Relaxed crystal structures

La8Ge3SbTe4 (R-3m), relaxed in r2SCAN+rVV10:
{"group": "R-3m", "cell": {"a": 9.033, "c": 22.419}, "sites": [["La", "6c", 0, 0, 0.2416], ["La", "18h", 0.1619, 0.8381, 0.0904], ["Ge", "9d", 0.5, 0, 0.5], ["Sb", "3b", 0, 0, 0.5], ["Te", "3a", 0, 0, 0], ["Te", "9e", 0.5, 0, 0]]}

Ac4GeTe3 (Cmmm), relaxed in r2SCAN+rVV10:
{"group": "Cmmm", "cell": {"a": 9.467, "b": 13.311, "c": 4.676}, "sites": [["Ac", "4g", 0.2714, 0, 0], ["Ac", "4j", 0, 0.2623, 0.5], ["Ge", "2c", 0.5, 0, 0.5], ["Te", "2d", 0, 0, 0.5], ["Te", "4e", 0.25, 0.25, 0]]}

Ac4GeTe3 (Cmmm), relaxed in PBEsol:
{"group": "Cmmm", "cell": {"a": 9.354, "b": 13.168, "c": 4.631}, "sites": [["Ac", "4g", 0.2697, 0, 0], ["Ac", "4j", 0, 0.2612, 0.5], ["Ge", "2c", 0.5, 0, 0.5], ["Te", "2d", 0, 0, 0.5], ["Te", "4e", 0.25, 0.25, 0]]}

RhGeTe (Pbca), relaxed in r2SCAN+rVV10:
{"group": "Pbca", "cell": {"a": 6.37, "b": 6.401, "c": 11.552}, "sites": [["Rh", "8c", 0.0032, 0.1121, 0.1107], ["Ge", "8c", 0.155, 0.733, 0.57], ["Te", "8c", 0.1163, 0.5029, 0.8262]]}

Te (P3121), relaxed in r2SCAN+rVV10:
{"group": "P3_121", "cell": {"a": 4.465, "c": 5.948}, "sites": [["Te", "3a", 0.265, 0, "1/3"]]}

Th2AsTe2 (P-3m1), relaxed in r2SCAN+rVV10:
{"group": "P-3m1", "cell": {"a": 4.337, "c": 10.504}, "sites": [["As", "1a", 0, 0, 0], ["Th", "2d", "1/3", "2/3", 0.1639], ["Te", "2d", "1/3", "2/3", 0.6589]]}
